Relaxed structures: amorphous Fe60Co26P14

A learned potential made each cell by melting and quenching, and DFT then relaxed it at 0 K.

A cell of the glass, with its volume free (26 Co, 60 Fe and 14 P atoms), relaxed in r2SCAN:
100
Lattice="10.534 0 0 0 10.534 0 0 0 10.534" pbc="T T T"
Fe 4.315 0.708 0.109
P 3.554 2.922 0.147
Fe 10.299 7.61 0.14
Co 4.451 8.909 0.171
Fe 7.94 3.108 0.508
Fe 5.388 6.677 0.53
Fe 3.372 5.29 0.628
Fe 5.474 3.934 0.826
Fe 6.724 9.213 0.794
P 7.112 5.367 1.016
Co 0.943 5.468 1.062
Co 2.426 7.478 1.071
Fe 6.412 1.212 1.381
Co 1.616 3.295 1.411
Fe 9.268 5.605 1.372
Co 8.892 8.782 1.724
P 0.754 9.108 1.694
Co 2.818 9.885 1.742
Fe 8.882 0.729 2.024
Fe 0.858 1.034 2.057
Fe 3.419 1.571 2.231
Fe 9.837 3.14 2.236
P 4.942 10.156 2.162
Co 7.23 7.068 2.506
Co 4.643 7.882 2.474
P 5.811 2.888 2.735
Co 3.715 3.872 2.732
Co 7.459 4.319 2.854
Fe 2.645 6.044 2.901
Co 0.187 7.23 2.886
Fe 5.236 5.594 3.209
Fe 6.866 9.692 3.248
Fe 0.631 4.861 3.487
P 9.019 5.908 3.578
Fe 2.179 8.445 3.565
Co 10.456 9.744 3.623
Co 1.738 2.752 3.71
Fe 7.63 1.885 3.839
Co 5.253 1.044 3.914
Fe 2.208 0.361 4.259
Fe 8.496 8.135 4.331
Fe 10.356 1.63 4.35
Co 4.343 9.395 4.393
P 8.605 10.47 4.492
Fe 9.203 3.824 4.608
Fe 6.064 7.672 4.6
P 3.71 2.277 4.8
Co 5.663 3.505 4.773
Fe 3.705 7.08 4.784
Fe 3.106 4.57 4.912
Fe 7.304 5.541 4.97
Fe 1.479 6.452 5.244
P 0.282 8.373 5.274
Fe 0.639 3.926 5.774
P 7.539 3.063 5.863
Fe 5.127 5.647 5.905
Fe 9.653 6.461 5.857
Fe 6.474 9.806 5.873
Co 0.349 0.014 6.074
Fe 2.355 9.147 6.056
Co 8.708 1.302 6.237
Co 2.025 1.848 6.208
Fe 4.077 0.403 6.275
Fe 8.835 8.96 6.674
Co 4.242 3.248 6.766
Fe 7.262 7.071 6.821
Fe 4.661 8.093 6.781
Fe 6.065 1.581 7.001
Fe 8.874 4.54 7.154
Fe 2.998 5.886 7.157
Fe 6.371 4.202 7.322
P 2.26 3.714 7.475
Fe 0.578 5.426 7.612
P 7.708 0.07 7.791
Fe 0.206 2.644 7.893
P 2.407 8.085 7.972
Fe 1.737 0.11 8.051
P 5.49 6.197 8.092
Co 0.253 8.571 8.089
Fe 9.884 0.471 8.306
Fe 4.034 9.79 8.425
Co 3.62 1.733 8.524
Fe 8.238 2.587 8.523
Fe 9.142 6.821 8.474
Fe 6.267 8.205 8.947
Fe 4.177 4.488 8.952
Co 6.06 0.142 9.202
Fe 7.227 5.062 9.304
Fe 3.891 7.181 9.304
Co 8.545 9.092 9.345
Fe 5.847 2.591 9.407
Fe 1.551 6.465 9.512
Fe 1.645 3.868 9.633
Fe 9.805 4.603 9.688
Co 2.045 9.118 9.971
Fe 8.137 0.741 10.213
Fe 1.943 1.211 10.342
Fe 10.201 2.179 10.435
Fe 10.484 10.192 10.428
Co 7.872 7.185 10.531

A cell of the glass, with its volume free (26 Co, 60 Fe and 14 P atoms), relaxed in r2SCAN:
100
Lattice="10.5406 0 0 0 10.5406 0 0 0 10.5406" pbc="T T T"
Fe 3.966 0.436 0.133
Co 9.448 6.069 0.147
Fe 2.043 9.308 0.124
Fe 7.834 4.078 0.335
Fe 8.641 10.454 0.422
Fe 3.251 4.267 0.571
Fe 1.799 1.64 0.778
Co 1.17 5.436 0.755
Co 6.855 6.629 1.046
P 6.825 8.999 1.051
P 4.669 6.085 1.195
Fe 6.921 1.692 1.341
Fe 0.751 7.722 1.401
Fe 4.311 8.446 1.363
Fe 8.953 8.113 1.486
Fe 3.991 2.246 1.669
Fe 5.859 4.206 1.741
Fe 0.274 10.132 1.724
Fe 9.753 1.899 1.85
P 9.598 4.223 1.862
Co 5.448 10.452 2.149
Co 2.92 10.505 2.185
Fe 1.427 3.733 2.278
Fe 2.74 6.254 2.47
Co 8.259 0.085 2.7
Co 10.407 6.026 2.818
P 2.333 8.504 2.823
Fe 7.888 5.522 2.96
Fe 7.788 3.042 3.136
Fe 3.752 4.133 3.16
Fe 6.77 8.538 3.245
Fe 1.361 1.583 3.308
P 5.566 2.494 3.329
Fe 5.135 6.629 3.446
P 8.787 7.458 3.649
Co 0.244 8.37 3.736
P 10.33 10.521 3.939
Fe 3.75 1.245 4.044
Fe 10.185 3.691 4.125
Fe 4.407 9.301 4.052
Fe 6.554 0.58 4.24
P 1.456 5.452 4.217
Co 6.007 4.56 4.264
Fe 2.011 10.023 4.54
Fe 8.958 1.604 4.735
Fe 2.07 3.333 4.835
Co 2.606 7.572 4.902
Fe 8.647 9.314 4.932
Co 7.199 6.753 5.149
Co 8.205 4.257 5.247
Fe 3.643 5.365 5.282
Fe 9.81 6.253 5.306
Fe 4.451 3.055 5.439
Fe 6.308 9.043 5.606
P 4.78 7.352 5.657
Fe 0.609 1.674 5.879
Co 6.759 2.607 5.904
Co 5.243 0.714 6.185
Fe 0.247 8.32 6.208
Fe 7.806 0.31 6.486
Fe 1.513 6.082 6.495
Fe 2.918 1.397 6.632
Co 10.524 4.249 6.598
Fe 5.913 4.994 6.631
Co 3.779 9.311 6.656
P 1.569 10.047 6.722
Co 8.923 2.582 6.957
Co 8.245 5.661 7.039
Fe 2.402 3.756 7.09
Fe 8.422 8.329 7.204
Fe 6.181 7.254 7.516
Fe 10.103 0.158 7.643
Fe 3.771 6.572 7.607
Fe 4.829 3 7.739
Fe 10.064 6.676 8.03
Fe 6.05 9.556 7.957
Co 6.672 1.509 8.135
Fe 1.909 8.149 8.077
Co 0.588 2.42 8.344
Co 4.402 0.736 8.413
Co 7.113 3.752 8.357
Fe 9.395 4.298 8.745
P 8.134 10.294 8.702
Fe 1.951 0.313 8.779
Fe 1.29 5.072 8.839
P 3.555 4.618 8.855
Co 3.872 9.072 9.14
Fe 7.578 6.054 9.193
Co 2.968 2.439 9.428
Fe 8.512 2.023 9.633
Co 7.815 8.312 9.661
Fe 10.197 9.005 9.675
Co 5.48 5.118 9.776
P 0.889 7.107 9.816
Fe 5.487 7.63 9.856
Fe 6.269 0.097 10.121
Fe 5.525 2.672 10.095
Fe 3.139 6.763 10.136
P 0.046 0.861 10.152
Fe 0.212 3.377 10.519

A cell of the glass, with its volume free (26 Co, 60 Fe and 14 P atoms), relaxed in r2SCAN:
100
Lattice="10.5069 0 0 0 10.5069 0 0 0 10.5069" pbc="T T T"
Co 1.546 1.647 0.031
P 2.923 3.414 0.215
Fe 4.147 8.217 0.237
P 3.119 10.394 0.34
Fe 5.561 0 0.41
Fe 7.397 4.002 0.738
Fe 9.62 5.244 0.771
Fe 5.575 6.173 0.856
Fe 1.885 8.063 0.872
P 7.739 6.938 1.044
Fe 8.31 9.419 1.14
Fe 7.81 1.374 1.209
Fe 5.447 2.592 1.285
P 10.307 1.622 1.422
Fe 0.77 10.099 1.507
Co 1.359 5.85 1.569
Fe 9.974 7.587 1.619
Fe 1.124 3.549 1.934
Fe 3.266 1.607 1.964
Fe 5.904 8.564 2.066
Fe 3.476 4.315 2.162
Fe 3.64 6.733 2.203
Co 9.258 3.339 2.423
Fe 3.46 9.501 2.458
Fe 5.602 0.622 2.678
Co 5.631 4.729 2.703
Fe 7.786 5.418 2.707
Fe 7.169 2.613 3.148
Fe 8.012 7.867 3.242
Fe 10.19 5.794 3.331
P 9.901 9.276 3.251
Fe 9.57 1.006 3.45
Fe 1.395 7.958 3.367
Fe 1.514 0.767 3.585
Fe 7.632 10.207 3.618
P 4.87 2.813 3.651
Co 1.903 5.467 3.908
Co 2.662 3.049 4.016
Fe 5.802 6.797 3.951
P 3.582 7.569 4.248
Co 3.831 0.901 4.292
Fe 0.402 3.362 4.307
Co 5.233 9.281 4.291
P 8.801 4.397 4.529
Fe 4.135 5.281 4.943
Co 2.754 9.499 4.854
Fe 6.377 4.127 5.018
Co 7.965 6.338 4.997
Fe 6.219 1.094 5.056
Co 8.45 2.431 5.195
Fe 9.587 8.059 5.315
Co 0.479 9.836 5.251
P 10.322 1.415 5.738
Fe 7.055 8.643 5.663
Co 10.4 5.764 5.828
Fe 1.906 7.033 5.913
Co 8.439 0.123 5.955
Fe 2.049 1.546 6.045
Fe 4.347 2.708 5.954
Fe 2.154 4.215 6.046
Co 4.401 0.019 6.452
Co 6.078 6.247 6.491
Fe 4.392 7.976 6.45
Co 10.375 3.533 6.623
Fe 8.026 4.51 6.777
Fe 6.782 2.335 6.968
Fe 2.227 9.371 7.048
Fe 8.475 6.89 7.224
P 3.595 5.757 7.32
Co 0.255 0.142 7.563
Fe 5.384 4.293 7.58
Fe 6.582 10.478 7.611
Fe 0.219 7.841 7.668
Fe 8.934 1.811 7.904
Fe 1.373 5.478 7.947
Co 6.57 8.141 7.885
Fe 8.761 9.329 7.944
P 4.802 1.698 7.982
Co 2.648 0.917 8.245
Fe 3.019 3.446 8.289
Co 0.749 2.471 8.363
Fe 9.641 5.018 8.555
Co 2.672 7.554 8.555
Fe 4.357 9.462 8.659
P 7.66 3.674 8.844
Co 4.91 6.736 8.885
Fe 7.043 5.837 9.084
Fe 1.671 9.57 9.411
Co 6.5 1.999 9.518
Fe 8.806 7.317 9.601
P 7.643 0.115 9.699
Co 0.65 6.739 9.837
Fe 9.88 0.506 9.904
Fe 4.077 1.711 10.033
Fe 5.075 4.215 10.034
Co 1.031 4.272 9.99
Fe 6.516 8.349 10.13
Fe 9.509 2.916 10.224
P 10.274 8.849 10.196
Fe 3.053 5.821 10.348

A cell of the glass, with its volume free (26 Co, 60 Fe and 14 P atoms), relaxed in r2SCAN:
100
Lattice="10.5182 0 0 0 10.5182 0 0 0 10.5182" pbc="T T T"
Co 7.323 4.17 0.101
Fe 1.478 9.914 0.087
P 6.862 6.348 0.266
Fe 10.447 8.012 0.332
P 10.379 1.233 0.476
Co 2.405 7.565 0.584
P 3.486 5.685 0.732
Fe 4.346 2.975 1.047
Fe 9.652 3.978 0.991
Fe 8.126 8.271 1.086
Fe 4.182 9.113 1.053
P 3.17 0.765 1.379
Fe 1.546 2.636 1.398
Fe 8.066 0.451 1.558
Co 5.429 5.186 1.61
P 9.993 6.255 1.626
P 7.48 2.737 1.748
Co 1.44 5.22 1.83
P 6.342 9.503 1.798
Fe 5.471 0.972 1.878
Fe 10.343 9.786 1.976
Co 7.955 5.717 2.14
Fe 6.169 7.435 2.437
Fe 9.64 2.091 2.539
Co 2.362 9.469 2.59
Fe 3.689 7.06 2.704
Fe 3.36 4.337 2.816
Fe 1.145 7.455 2.79
Fe 9.301 7.928 3.237
Co 3.265 1.893 3.285
Fe 0.96 0.759 3.446
Co 1.047 3.358 3.52
Fe 4.636 9.486 3.551
Fe 7.316 1.516 3.72
Fe 9.953 5.075 3.718
P 6.079 5.616 3.727
Fe 7.769 3.973 3.919
Co 9.241 10.482 3.947
Fe 7.262 9.14 4.041
P 5.133 1.235 4.18
Fe 5.23 3.546 4.171
Co 1.892 5.663 4.166
Co 0.668 9.121 4.457
Co 2.718 7.913 4.728
Fe 8.034 6.606 4.75
Co 5.466 7.609 4.855
Fe 9.495 2.335 5.003
Co 4.205 5.743 5.01
P 1.765 1.94 5.076
Fe 2.787 10.387 5.161
Fe 3.012 3.798 5.263
Fe 0.118 6.811 5.395
Fe 5.61 10.271 5.728
Fe 7.893 0.35 5.846
Co 6.731 2.624 5.838
Fe 0.737 4.252 5.763
Fe 9.141 8.728 5.804
Co 4.258 1.991 6.071
Fe 6.516 5.279 6.079
Fe 8.872 4.515 6.175
Fe 0.043 0.191 6.29
P 4.061 8.681 6.363
Fe 2.461 6.115 6.508
Co 6.982 8.109 6.571
Fe 1.385 8.431 6.784
Fe 4.544 4.423 7.08
Fe 1.845 1.822 7.25
Co 8.515 2.056 7.334
Co 8.692 6.625 7.293
P 10.435 3.03 7.45
Fe 3.774 0.252 7.537
Fe 4.978 6.888 7.552
Fe 0.301 5.666 7.77
Fe 6.225 1.11 7.907
Fe 2.274 4.01 7.994
Co 8.18 10.152 8.035
Co 6.665 3.431 8.186
Fe 9.89 8.47 8.213
Fe 5.62 9.251 8.199
P 1.648 10.268 8.152
Co 6.862 5.742 8.449
Fe 4.228 2.524 8.632
Fe 10.331 0.834 8.668
Fe 8.914 4.203 8.816
Fe 3.052 6.141 8.892
Fe 3.29 8.798 9.022
P 1.278 7.507 9.057
Fe 7.496 8.034 9.129
Co 0.433 3.089 9.582
Fe 4.979 4.723 9.599
Fe 8.399 1.823 9.722
Fe 2.291 1.546 9.76
Fe 4.462 0.388 9.923
Fe 9.017 6.234 9.98
Fe 0.79 5.424 10.12
Fe 5.019 7.407 10.096
Co 6.72 10.187 10.147
Co 9.194 9.912 10.195
Fe 6.157 2.143 10.272
Co 2.676 3.923 10.316
